Relaxed structures from a DFT study of the Os-rich antiphase boundary on (1 0 0) with displacement vector 1/2[1 -1 1] in CsCl-type OsAl

They can include metastable forms and reference structures, such as a clean host or a free molecule. Learned potentials proposed many of the starting structures, and made any amorphous part.

The faulted cell (Al14Os16), relaxed in r2SCAN:
{"group": "P-1", "cell": {"a": 2.998, "b": 2.998, "c": 45.393, "alpha": 90.0, "beta": 90.0, "gamma": 90.0}, "sites": [["Al", "1a", 0, 0, 0], ["Al", "1h", 0.5, 0.5, 0.5], ["Al", "2i", 0.0004, 0.0002, 0.0662], ["Al", "2i", 0.0006, 0.0003, 0.132], ["Al", "2i", 0.0007, 0.0004, 0.1961], ["Al", "2i", 0.4994, 0.4997, 0.6962], ["Al", "2i", 0.4996, 0.4998, 0.632], ["Al", "2i", 0.4998, 0.4999, 0.5662], ["Os", "2i", 0.0001, 0, 0.4669], ["Os", "2i", 0.0003, 0.0001, 0.4008], ["Os", "2i", 0.0005, 0.0003, 0.3347], ["Os", "2i", 0.0007, 0.0004, 0.2675], ["Os", "2i", 0.4993, 0.4995, 0.7675], ["Os", "2i", 0.4994, 0.4996, 0.8348], ["Os", "2i", 0.4995, 0.4997, 0.9008], ["Os", "2i", 0.4997, 0.4998, 0.9669]]}
